Relaxed structures from a DFT study of an O vacancy near the interface of Al2O3 on GaN(0001)

They can include metastable forms and reference structures, such as a clean host or a free molecule. Learned potentials proposed many of the starting structures, and made any amorphous part.

A reaction's end (Al52Ga75H6N75O78), relaxed in r2SCAN:
286
Lattice="11.4785 0 0 -0.4415 11.47 0 -0.3313 -0.3754 23.6772" pbc="T T T"
N 7.875 5.482 0.046
N 0.798 10.078 0.022
N 8.752 2.439 0.11
N 2.539 3.98 0.09
N 10.967 4.775 0.107
N 6.546 0.161 0.23
N 0.343 1.674 0.188
N 4.76 6.251 0.152
N 1.697 7.049 0.244
N 6.968 8.538 0.153
N 3.912 9.356 0.19
N 10.058 7.819 0.279
N 9.164 10.866 0.28
Ga 5.162 1.467 0.669
Ga 2.163 2.174 0.709
Ga 7.368 3.721 0.673
Ga 2.546 10.613 0.742
Ga 8.311 0.716 0.848
Ga 10.485 3.002 0.763
Ga 4.322 4.462 0.751
Ga 1.233 5.23 0.793
Ga 9.594 5.991 0.798
Ga 6.563 6.735 0.771
Ga 3.494 7.558 0.811
Ga 0.352 8.346 0.824
Ga 5.678 9.817 0.827
Ga 10.972 11.325 0.793
Ga 8.695 9.063 0.882
N 5.191 1.44 2.66
N 2.12 2.198 2.675
N 10.512 2.973 2.717
N 7.403 3.725 2.672
N 4.317 4.49 2.712
N 1.237 5.262 2.737
N 9.623 6.013 2.749
N 6.538 6.784 2.731
N 3.447 7.56 2.75
N 2.547 10.621 2.706
N 10.962 11.373 2.736
N 8.296 0.689 2.775
N 0.364 8.33 2.761
N 8.732 9.086 2.805
N 5.656 9.854 2.762
Ga 3.44 0.935 3.346
Ga 5.647 3.214 3.334
Ga 6.515 0.185 3.366
Ga 0.36 1.698 3.359
Ga 8.736 2.484 3.366
Ga 2.557 3.977 3.358
Ga 10.953 4.749 3.385
Ga 7.85 5.497 3.357
Ga 4.771 6.273 3.361
Ga 1.683 7.043 3.389
Ga 10.069 7.801 3.387
Ga 6.964 8.566 3.404
Ga 3.876 9.356 3.369
Ga 0.803 10.112 3.401
Ga 9.187 10.881 3.396
N 6.522 0.19 5.316
N 3.431 0.946 5.305
N 0.356 1.704 5.317
N 8.748 2.479 5.323
N 5.649 3.232 5.296
N 2.548 3.994 5.318
N 10.953 4.758 5.339
N 7.857 5.524 5.31
N 4.765 6.298 5.314
N 1.673 7.051 5.339
N 10.071 7.814 5.337
N 6.972 8.595 5.346
N 3.873 9.364 5.322
N 0.793 10.115 5.346
N 9.192 10.889 5.345
Ga 4.32 4.509 5.933
Ga -0.079 -0.072 5.99
Ga 8.293 0.692 5.958
Ga 5.193 1.456 5.954
Ga 2.113 2.215 5.977
Ga 10.516 2.974 5.979
Ga 7.414 3.746 5.951
Ga 1.234 5.271 5.99
Ga 9.62 6.032 5.965
Ga 6.538 6.802 5.952
Ga 3.439 7.577 5.956
Ga 0.353 8.329 5.985
Ga 8.753 9.098 5.97
Ga 5.64 9.877 5.961
Ga 2.554 10.64 5.978
N -0.066 -0.068 7.946
N 8.293 0.691 7.91
N 5.181 1.469 7.902
N 2.107 2.229 7.939
N 10.524 2.976 7.941
N 7.421 3.758 7.9
N 4.316 4.531 7.878
N 9.617 6.039 7.916
N 6.548 6.829 7.896
N 3.433 7.594 7.906
N 0.354 8.333 7.938
N 8.77 9.105 7.919
N 5.635 9.897 7.909
N 2.545 10.653 7.929
N 1.225 5.284 7.961
Ga 8.742 2.472 8.542
Ga 5.642 3.256 8.506
Ga 4.775 6.321 8.496
Ga 6.982 8.633 8.515
Ga 6.515 0.217 8.56
Ga 3.426 0.961 8.594
Ga 0.36 1.703 8.625
Ga 2.573 4.008 8.563
Ga 10.917 4.773 8.586
Ga 7.852 5.545 8.557
Ga 1.683 7.079 8.582
Ga 10.074 7.806 8.583
Ga 3.868 9.382 8.554
Ga 0.799 10.105 8.602
Ga 9.196 10.9 8.556
N 5.64 3.285 10.429
N 4.79 6.351 10.42
N 6.993 8.689 10.448
N 6.49 0.263 10.511
N 8.745 2.481 10.483
N 2.596 4.029 10.532
N 7.828 5.558 10.517
N 10.078 7.78 10.539
N 3.852 9.402 10.502
N 9.216 10.915 10.496
N 3.398 0.975 10.555
N 0.36 1.694 10.623
N 10.892 4.781 10.56
N 1.7 7.076 10.565
N 0.808 10.062 10.563
Ga 10.479 2.974 11.143
Ga 7.398 3.75 11.055
Ga 4.386 4.587 11.078
Ga 1.225 5.278 11.056
Ga 6.526 6.889 11.073
Ga 3.492 7.606 11.111
Ga 8.779 9.138 11.072
Ga 5.637 9.937 11.076
Ga -0.071 -0.135 11.226
Ga 8.287 0.692 11.167
Ga 5.162 1.551 11.174
Ga 2.13 2.272 11.241
Ga 0.344 8.286 11.25
Ga 2.537 10.659 11.208
Ga 9.546 6.045 11.283
H 8.34 0.624 12.698
O 6.614 7.393 12.837
O 4.863 1.961 12.939
O 7.327 3.435 12.889
O 4.764 4.787 12.921
O 1.063 5.209 12.895
O 3.857 7.469 12.919
O 9.087 9.008 12.903
O 5.32 9.951 12.901
O -0.264 10.862 13.019
O 1.83 2.601 13.09
O 10.385 3.107 13.073
O 9.051 6.149 13.136
O 2.55 10.922 13.101
O 0.23 8.009 13.184
Al 5.612 3.343 13.741
Al 8.178 7.707 13.673
Al 0.47 3.742 13.812
Al 5.297 8.325 13.816
Al 8.73 2.942 13.877
Al 4.149 10.827 13.935
Al 4.004 6.027 13.973
Al 10.589 9.391 13.967
Al 0.836 6.567 14.066
Al 1.538 -0.09 14.247
Al 2.758 2.564 14.628
O 8.582 1.365 14.724
O -0.298 5.353 14.893
Al 9.316 5.749 14.932
O 2.433 6.176 14.86
O 6.941 8.625 14.863
O 5.442 0.44 15.025
O 0.277 1.005 15.011
O 4.099 3.69 15.031
O 4.152 9.354 14.989
O 5.107 6.842 15.055
O 9.514 7.608 15.134
O 9.001 4.011 15.212
O 0.618 9.949 15.192
O 9.405 10.276 15.151
Al 10.062 0.536 15.32
O 2.917 0.898 15.256
O 6.609 2.99 15.25
O 1.268 3.3 15.434
Al 6.954 1.168 15.573
O 7.516 5.903 15.705
H 0.916 7.731 15.843
Al 7.961 9.63 15.94
Al 6.502 7.3 16.134
Al 7.475 4.191 16.334
Al 4.422 0.84 16.506
O 7.234 11.092 16.53
Al 0.537 1.928 16.603
Al 2.334 6.373 16.61
Al -0.193 4.924 16.653
Al 4.097 9.118 16.689
Al 0.691 9.153 16.718
Al 4.401 3.959 16.769
O 10.265 1.286 16.878
O 9.734 5.794 16.999
Al 9.509 7.561 17.042
H 2.848 7.966 16.973
O 7.894 8.272 17.113
O 6.107 1.409 17.203
O 3.812 2.379 17.318
O 5.965 4.497 17.432
O 0.845 6.043 17.381
O 5.325 8.017 17.369
O 10.58 8.916 17.405
O 3.943 10.718 17.439
O -0.184 3.406 17.543
O 3.337 5.209 17.482
O 8.512 3.766 17.805
O 1.453 1.254 17.971
Al 9.601 2.411 18.044
Al 7.153 0.367 18.063
O 1.525 9.7 18.267
Al 9.074 5.303 18.726
O 8.485 1.165 18.794
Al 3.385 2.319 19.035
O 9.695 7.188 19.027
Al 1.522 -0.105 19.082
Al 5.066 7.648 19.087
Al 10.221 9.228 19.14
O 5.898 10.784 19.227
O 2.128 3.61 19.322
Al 5.924 4.626 19.251
Al 4.101 10.639 19.346
O -0.628 10.931 19.296
Al 0.305 3.403 19.415
Al 2.942 5.271 19.389
O 3.725 8.805 19.366
O 8.661 10.097 19.379
O 3.372 0.56 19.532
O 10.588 2.109 19.548
O 10.696 4.887 19.515
O 4.673 5.989 19.5
O 1.756 6.622 19.596
Al 1.934 8.414 19.637
Al 9.868 0.437 19.677
O 4.848 3.245 19.705
O 7.562 5.189 19.737
Al -0.146 6.606 19.773
O 6.49 8.088 19.949
Al 7.088 9.686 19.879
O 0.13 8.463 20.032
O 1.592 -0.329 21.075
O 0.555 3.575 21.326
O 3.078 5.047 21.31
O 3.981 10.603 21.3
O 9.334 0.591 21.42
O 6.74 2.039 21.364
O 3.405 2.233 21.512
O 5.834 4.742 21.544
O 10.815 6.304 21.545
O 2.044 8.655 21.46
Al 5.264 2.912 21.589
O 8.971 3.827 21.592
O 7.228 9.748 21.648
Al 3.147 0.416 21.661
Al 7.625 5.112 21.673
O 8.028 6.908 21.733
O 4.822 7.634 21.74
O 10.034 9.234 21.709
Al 0.477 9.575 21.745
Al 8.365 2.098 21.894
Al 2.244 3.59 21.888
Al 10.623 4.502 21.887
Al 6.634 8.053 21.895
Al 4.491 5.872 21.956
Al 3.663 8.993 22.018
Al 9.649 7.496 22.125
Al 8.767 10.446 22.14
H -0.011 1.283 22.844
H 6.256 -0.241 22.886
H 1.356 6.7 22.9
N 3.093 0.492 23.638
N 5.264 2.85 23.648

A reaction's end (Al52Ga75H6N75O78), relaxed in r2SCAN:
286
Lattice="11.4785 0 0 -0.4415 11.47 0 -0.3313 -0.3754 23.6772" pbc="T T T"
N 7.836 5.494 0.037
N 0.778 10.078 0.046
N 8.724 2.453 0.108
N 2.51 3.999 0.078
N 10.929 4.785 0.142
N 6.945 8.55 0.143
N 6.525 0.169 0.231
N 0.321 1.682 0.191
N 4.729 6.254 0.166
N 3.895 9.357 0.196
N 1.668 7.055 0.254
N 10.022 7.828 0.295
N 9.132 10.882 0.287
Ga 5.146 1.482 0.668
Ga 2.147 2.187 0.693
Ga 7.338 3.733 0.668
Ga 4.295 4.458 0.746
Ga 2.531 10.619 0.74
Ga 8.285 0.73 0.847
Ga 10.458 3.003 0.765
Ga 1.209 5.234 0.796
Ga 9.552 6.002 0.804
Ga 6.534 6.748 0.764
Ga 3.466 7.566 0.815
Ga 0.323 8.349 0.83
Ga 5.658 9.824 0.823
Ga 10.949 11.33 0.789
Ga 8.664 9.077 0.882
N 5.176 1.442 2.666
N 2.102 2.2 2.672
N 10.491 2.97 2.721
N 7.385 3.729 2.675
N 4.296 4.488 2.715
N 1.217 5.261 2.744
N 6.517 6.786 2.73
N 2.53 10.62 2.711
N 10.942 11.373 2.737
N 8.276 0.693 2.777
N 9.597 6.014 2.757
N 3.426 7.56 2.756
N 0.342 8.327 2.769
N 8.71 9.09 2.808
N 5.639 9.855 2.763
Ga 3.423 0.935 3.336
Ga 5.631 3.215 3.328
Ga 6.497 0.186 3.362
Ga 0.344 1.696 3.351
Ga 8.716 2.485 3.364
Ga 2.538 3.974 3.355
Ga 10.931 4.748 3.378
Ga 7.826 5.498 3.356
Ga 4.751 6.27 3.353
Ga 1.662 7.041 3.388
Ga 10.047 7.802 3.383
Ga 6.945 8.567 3.4
Ga 3.859 9.355 3.364
Ga 0.785 10.11 3.393
Ga 9.168 10.885 3.389
N 6.512 0.184 5.316
N 3.42 0.938 5.304
N 0.343 1.695 5.315
N 8.734 2.472 5.326
N 5.639 3.226 5.297
N 2.535 3.984 5.321
N 10.937 4.749 5.338
N 7.841 5.517 5.313
N 4.752 6.289 5.312
N 1.658 7.04 5.34
N 10.057 7.809 5.336
N 6.96 8.588 5.346
N 3.86 9.355 5.321
N 0.778 10.106 5.343
N 9.178 10.884 5.342
Ga 5.183 1.45 5.943
Ga 7.402 3.738 5.949
Ga 4.31 4.5 5.924
Ga 6.524 6.796 5.944
Ga 3.425 7.565 5.945
Ga 5.628 9.87 5.948
Ga 11.386 -0.082 5.981
Ga 8.282 0.684 5.953
Ga 2.099 2.203 5.967
Ga 10.503 2.964 5.97
Ga 1.219 5.26 5.981
Ga 9.605 6.026 5.955
Ga 0.34 8.32 5.978
Ga 8.741 9.093 5.963
Ga 2.539 10.629 5.964
N -0.074 -0.086 7.942
N 8.289 0.676 7.911
N 5.179 1.457 7.899
N 2.098 2.208 7.937
N 10.516 2.957 7.937
N 7.417 3.743 7.907
N 4.315 4.514 7.877
N 9.607 6.027 7.908
N 6.538 6.819 7.891
N 3.422 7.571 7.899
N 0.349 8.314 7.934
N 8.767 9.097 7.915
N 5.629 9.885 7.898
N 2.533 10.632 7.919
N 1.215 5.26 7.96
Ga 6.513 0.2 8.546
Ga 8.74 2.453 8.54
Ga 5.639 3.241 8.502
Ga 2.571 3.988 8.54
Ga 7.845 5.537 8.545
Ga 4.768 6.306 8.486
Ga 6.979 8.624 8.499
Ga 3.864 9.361 8.526
Ga 3.425 0.935 8.562
Ga 0.347 1.679 8.613
Ga 10.9 4.755 8.571
Ga 1.673 7.056 8.574
Ga 10.067 7.794 8.573
Ga 0.786 10.086 8.598
Ga 9.193 10.888 8.561
N 5.648 3.263 10.446
N 4.787 6.327 10.414
N 6.997 8.684 10.429
N 6.489 0.247 10.504
N 3.413 0.937 10.531
N 8.752 2.454 10.488
N 2.609 3.988 10.518
N 10.866 4.757 10.546
N 7.82 5.548 10.508
N 10.077 7.769 10.528
N 3.857 9.37 10.466
N 9.219 10.909 10.505
N 0.354 1.659 10.624
N 1.694 7.025 10.564
N 0.798 10.03 10.562
Ga 7.421 3.738 11.035
Ga 1.21 5.216 11.018
Ga 5.162 1.521 11.116
Ga 10.484 2.951 11.149
Ga 4.391 4.573 11.075
Ga 6.523 6.888 11.053
Ga 3.484 7.587 11.086
Ga 8.784 9.13 11.068
Ga 5.631 9.915 11.063
Ga 8.286 0.67 11.182
Ga 2.126 2.221 11.158
Ga 2.542 10.607 11.169
Ga -0.07 -0.179 11.273
Ga 9.535 6.048 11.268
Ga 0.345 8.249 11.253
H 8.278 0.594 12.715
O 1.026 4.96 12.843
O 6.596 7.431 12.803
O 4.82 2.039 12.938
O 7.402 3.425 12.88
O 4.812 4.787 12.933
O 3.849 7.502 12.891
O 9.102 9.022 12.893
O 5.312 9.969 12.875
O 2.565 10.859 13.032
O 1.985 2.399 13.083
O 10.478 2.988 13.102
O 9.01 6.196 13.112
O -0.263 10.808 13.074
O 0.275 7.885 13.157
Al 8.142 7.759 13.643
Al 0.654 3.447 13.784
Al 5.749 3.419 13.752
Al 5.306 8.363 13.813
Al 8.816 2.969 13.917
Al 4.053 6.081 13.92
Al 0.863 6.377 13.917
Al 4.134 10.784 13.972
Al 3.424 2.114 14.102
Al 10.579 9.269 14.079
Al 1.12 11.233 14.263
O 8.705 1.39 14.74
O 2.461 5.944 14.703
O 6.969 8.663 14.837
O 5.568 0.458 14.935
O -0.348 5.529 14.882
Al 9.338 5.854 14.883
O 4.239 3.432 15.022
O 5.16 6.854 14.992
O 4.217 9.345 14.983
O 3.126 0.643 15.101
O 0.442 1.028 15.077
O 9.577 7.727 15.096
O 6.755 3.027 15.23
O 9.099 4.092 15.215
O 0.61 9.781 15.208
O 9.436 10.307 15.188
Al 10.184 0.545 15.34
O 1.265 3.488 15.519
Al 7.066 1.172 15.556
O 7.552 5.973 15.677
Al 7.965 9.678 15.928
Al 6.487 7.366 16.125
Al 2.208 4.997 16.197
Al 7.567 4.263 16.338
Al 4.539 0.685 16.48
O 7.255 11.132 16.531
Al -0.329 4.938 16.608
Al 0.595 1.99 16.689
Al 3.765 9.047 16.652
Al 4.65 3.568 16.78
Al 1.114 9.209 16.849
O 10.348 1.298 16.9
H 3.542 6.669 16.926
H 2.93 7.119 16.915
O 9.724 5.904 17.03
Al 9.602 7.671 17.031
O 6.167 1.467 17.137
O 1.025 5.833 17.101
O 7.954 8.333 17.098
O 3.83 2.097 17.283
O 5.267 8.076 17.3
O 6.053 4.438 17.411
O 3.372 4.626 17.435
O 10.869 8.841 17.436
O 4 10.687 17.459
O -0.22 3.438 17.575
O 8.578 3.823 17.794
Al 9.621 2.436 18.048
Al 7.136 0.388 18.067
O 1.499 1.376 18.123
O 1.567 9.879 18.572
Al 9.055 5.384 18.744
O 8.481 1.196 18.76
Al 3.228 2.274 18.926
Al 5.043 7.664 19.003
O 9.693 7.263 19.064
Al 10.286 9.27 19.118
Al 5.866 4.638 19.224
O 5.893 10.81 19.239
Al 1.505 -0.023 19.266
Al 2.891 5.251 19.287
O 4.599 5.992 19.32
O 8.672 10.1 19.34
Al 4.059 10.624 19.339
O -0.648 10.996 19.331
O 2.054 3.61 19.404
O 3.723 8.779 19.407
Al 0.241 3.456 19.471
O 10.669 4.955 19.518
O 1.67 6.624 19.503
O 3.363 0.59 19.64
O 10.55 2.142 19.585
O 4.767 3.246 19.634
Al 9.825 0.458 19.688
O 7.52 5.211 19.716
Al 1.929 8.425 19.674
Al -0.184 6.658 19.849
Al 7.09 9.672 19.833
O 6.459 8.079 19.908
O 0.111 8.496 20.126
O 1.546 -0.266 21.186
O 6.707 2.093 21.337
O 3.04 5.102 21.275
O 3.971 10.6 21.323
O 9.27 0.604 21.419
O 0.496 3.615 21.367
Al 5.201 2.925 21.526
O 5.773 4.768 21.49
O 2.031 8.649 21.497
O 3.399 2.275 21.58
O 8.935 3.854 21.596
Al 7.577 5.124 21.648
O 10.777 6.322 21.594
O 7.213 9.737 21.613
Al 3.159 0.445 21.671
O 7.998 6.913 21.727
O 4.809 7.62 21.741
O 9.999 9.26 21.758
Al 0.458 9.584 21.771
Al 8.325 2.124 21.89
Al 2.217 3.63 21.851
Al 10.575 4.528 21.938
Al 6.604 8.055 21.866
Al 4.441 5.881 21.979
Al 3.656 8.991 22.017
Al 9.606 7.526 22.141
Al 8.726 10.459 22.144
H -0.028 1.286 22.846
H 6.227 -0.238 22.886
H 1.331 6.71 22.911
N 3.083 0.501 23.658
N 5.247 2.862 23.652

A reaction's end (Al52Ga75H6N75O78), relaxed in r2SCAN:
286
Lattice="11.4785 0 0 -0.4415 11.47 0 -0.3313 -0.3754 23.6772" pbc="T T T"
N 2.517 3.99 0.05
N 7.848 5.488 0.04
N 0.784 10.071 0.037
N 8.728 2.448 0.112
N 10.938 4.773 0.137
N 6.527 0.16 0.232
N 0.324 1.676 0.19
N 4.739 6.25 0.185
N 6.95 8.546 0.153
N 3.893 9.35 0.193
N 1.673 7.047 0.254
N 10.027 7.826 0.302
N 9.144 10.885 0.272
Ga 5.146 1.471 0.668
Ga 2.149 2.185 0.69
Ga 7.341 3.729 0.676
Ga 4.296 4.449 0.745
Ga 2.533 10.612 0.747
Ga 8.288 0.722 0.85
Ga 10.463 2.995 0.775
Ga 1.22 5.223 0.792
Ga 9.561 5.994 0.81
Ga 6.547 6.742 0.779
Ga 3.469 7.559 0.825
Ga 0.33 8.341 0.835
Ga 5.656 9.817 0.829
Ga 10.955 11.324 0.793
Ga 8.669 9.082 0.886
N 5.175 1.432 2.661
N 2.102 2.193 2.666
N 10.491 2.961 2.725
N 7.385 3.72 2.676
N 4.296 4.477 2.711
N 1.22 5.251 2.738
N 6.522 6.778 2.738
N 2.53 10.611 2.71
N 10.943 11.364 2.737
N 8.277 0.684 2.777
N 9.6 6.006 2.759
N 3.427 7.552 2.76
N 0.343 8.318 2.77
N 8.711 9.085 2.81
N 5.638 9.846 2.765
Ga 3.422 0.927 3.339
Ga 5.63 3.205 3.332
Ga 6.497 0.176 3.367
Ga 0.345 1.687 3.356
Ga 8.714 2.476 3.373
Ga 2.539 3.965 3.36
Ga 10.934 4.74 3.385
Ga 7.83 5.488 3.367
Ga 4.753 6.26 3.358
Ga 1.663 7.031 3.393
Ga 10.046 7.795 3.391
Ga 6.945 8.56 3.41
Ga 3.859 9.347 3.374
Ga 0.785 10.101 3.4
Ga 9.168 10.877 3.399
N 6.508 0.172 5.318
N 3.415 0.926 5.301
N 0.338 1.684 5.316
N 8.729 2.461 5.33
N 5.635 3.214 5.296
N 2.532 3.973 5.321
N 10.934 4.74 5.339
N 7.839 5.505 5.32
N 4.752 6.278 5.314
N 1.655 7.03 5.341
N 10.052 7.797 5.342
N 3.859 9.345 5.325
N 0.774 10.094 5.343
N 9.172 10.872 5.347
N 6.956 8.578 5.352
Ga 5.177 1.438 5.949
Ga 4.308 4.488 5.929
Ga 11.38 -0.095 5.987
Ga 8.277 0.673 5.966
Ga 2.096 2.19 5.972
Ga 10.498 2.955 5.977
Ga 7.396 3.727 5.962
Ga 1.216 5.249 5.987
Ga 9.602 6.012 5.969
Ga 6.522 6.785 5.957
Ga 3.424 7.555 5.952
Ga 0.336 8.308 5.986
Ga 8.735 9.081 5.977
Ga 5.625 9.861 5.964
Ga 2.535 10.617 5.97
N -0.086 -0.106 7.94
N 8.28 0.664 7.92
N 5.168 1.443 7.897
N 2.09 2.19 7.935
N 10.507 2.948 7.939
N 7.404 3.73 7.916
N 4.31 4.502 7.875
N 9.6 6.009 7.921
N 6.535 6.805 7.903
N 3.421 7.562 7.901
N 0.34 8.299 7.939
N 8.754 9.08 7.927
N 5.625 9.877 7.912
N 2.524 10.616 7.917
N 1.21 5.251 7.959
Ga 8.731 2.443 8.55
Ga 5.625 3.222 8.516
Ga 2.565 3.973 8.537
Ga 4.763 6.291 8.495
Ga 6.967 8.61 8.524
Ga 3.856 9.353 8.538
Ga 6.5 0.199 8.568
Ga 3.418 0.915 8.574
Ga 0.334 1.66 8.611
Ga 10.9 4.742 8.586
Ga 7.837 5.521 8.568
Ga 1.673 7.045 8.577
Ga 10.057 7.779 8.585
Ga 0.78 10.072 8.603
Ga 9.182 10.872 8.573
N 4.78 6.314 10.42
N 6.471 0.257 10.522
N 3.395 0.904 10.53
N 8.74 2.447 10.491
N 5.622 3.24 10.451
N 2.6 3.971 10.498
N 7.813 5.529 10.535
N 10.06 7.748 10.536
N 6.974 8.665 10.46
N 3.847 9.366 10.476
N 9.201 10.883 10.516
N 0.328 1.631 10.599
N 10.879 4.743 10.568
N 1.701 7.02 10.562
N 0.788 10.011 10.562
Ga 1.228 5.211 11.018
Ga 2.11 2.195 11.139
Ga 10.476 2.928 11.15
Ga 7.39 3.712 11.053
Ga 4.373 4.553 11.076
Ga 6.508 6.866 11.085
Ga 3.491 7.584 11.093
Ga 8.765 9.107 11.085
Ga 5.616 9.928 11.075
Ga 8.272 0.662 11.192
Ga 5.116 1.517 11.191
Ga 0.334 8.229 11.244
Ga 2.523 10.589 11.201
Ga 9.538 6.02 11.288
Ga -0.524 11.271 11.274
H 8.309 0.586 12.724
O 7.324 3.351 12.876
O 4.809 4.794 12.919
O 1.154 5.017 12.864
O 6.588 7.375 12.857
O 3.912 7.523 12.897
O 9.066 8.964 12.912
O 5.303 10.026 12.886
O 4.686 1.997 12.982
O 1.861 2.388 12.972
O 10.44 3.026 13.099
O 0.237 7.838 13.131
O -0.282 10.742 13.066
O 2.526 10.771 13.078
O 9.064 6.138 13.156
Al 8.152 7.672 13.677
Al 5.633 3.329 13.762
Al 0.615 3.523 13.758
Al 5.319 8.427 13.814
Al 8.757 2.951 13.903
Al 4.095 6.088 13.916
Al 0.915 6.407 13.933
Al 4.112 10.902 13.994
Al 10.535 9.235 14.053
Al 1.1 11.097 14.286
Al 3.007 2.313 14.358
O 8.689 1.376 14.752
O 2.507 6.229 14.78
O 6.977 8.651 14.842
O -0.191 5.369 14.921
Al 9.434 5.781 14.938
O 5.589 0.481 14.992
O 4.181 3.559 14.993
O 4.294 9.415 15.003
O 3.144 0.653 15.133
O 5.098 6.862 15.119
O 9.613 7.671 15.105
O 0.475 0.772 15.209
O 6.703 3.006 15.227
O 8.994 4.093 15.174
O 0.556 9.581 15.164
O 9.42 10.319 15.188
O 1.496 3.095 15.27
Al 10.193 0.568 15.372
Al 7.06 1.202 15.588
O 7.577 6.012 15.762
Al 7.956 9.702 15.916
Al 6.516 7.394 16.155
Al 7.472 4.273 16.287
H 2.417 8.886 16.268
Al 4.54 0.807 16.496
Al 2.646 6.475 16.528
Al 0.721 2.08 16.61
O 7.279 11.146 16.561
Al 4.345 3.874 16.728
Al 0.024 5.319 16.705
Al 3.997 9.144 16.688
O 10.386 1.657 16.765
O 0.939 6.909 16.816
Al 0.856 8.949 16.801
O 9.86 5.918 17.007
Al 9.543 7.669 17.016
O 7.947 8.366 17.096
O 6.163 1.463 17.204
O 3.812 2.29 17.278
O 5.908 4.495 17.36
O 3.136 5.03 17.413
H 3.376 7.515 17.45
O 5.421 8.209 17.366
O 10.67 8.941 17.439
O 0.275 3.765 17.492
O 3.996 10.75 17.485
O 8.537 3.887 17.755
Al 9.504 2.473 18.014
Al 7.137 0.374 18.081
O 1.53 1.384 18.105
O 1.532 9.714 18.401
O 8.509 1.185 18.734
Al 9.063 5.4 18.715
Al 3.273 2.269 18.96
Al 5.055 7.683 19.023
Al 1.553 -0.091 19.134
O 9.652 7.248 19.067
Al 10.246 9.299 19.138
Al 5.877 4.629 19.184
O 5.917 10.816 19.274
O -0.621 11.021 19.272
O 10.577 2.235 19.425
Al 0.323 3.512 19.365
Al 2.927 5.281 19.377
O 4.632 6.005 19.358
O 3.732 8.812 19.436
O 8.679 10.147 19.397
Al 4.112 10.64 19.38
O 2.154 3.621 19.461
O 10.69 4.98 19.462
O 1.627 6.588 19.457
O 3.377 0.551 19.594
Al 9.887 0.519 19.67
O 4.8 3.253 19.658
O 7.52 5.204 19.701
Al 1.926 8.4 19.656
Al -0.232 6.672 19.876
O 6.467 8.092 19.943
Al 7.106 9.677 19.866
O 0.101 8.494 20.097
O 1.581 -0.335 21.113
O 6.727 2.073 21.334
O 0.504 3.624 21.314
O 3.048 5.136 21.302
O 3.979 10.602 21.34
O 9.34 0.647 21.402
O 3.408 2.25 21.549
Al 5.228 2.92 21.542
O 5.788 4.762 21.525
O 2.032 8.602 21.477
O 8.946 3.851 21.581
Al 7.583 5.125 21.647
O 10.76 6.311 21.596
O 7.229 9.753 21.639
Al 3.149 0.427 21.673
O 7.999 6.913 21.73
O 10.012 9.255 21.743
Al 2.225 3.62 21.812
O 4.816 7.621 21.753
Al 0.471 9.563 21.769
Al 8.337 2.13 21.904
Al 10.588 4.508 21.937
Al 6.611 8.063 21.888
Al 4.469 5.882 22.008
Al 3.653 8.98 22.015
Al 8.755 10.482 22.126
Al 9.599 7.525 22.157
H -0.036 1.285 22.846
H 6.231 -0.249 22.888
H 1.345 6.704 22.912
N 3.077 0.492 23.649
N 5.251 2.852 23.645
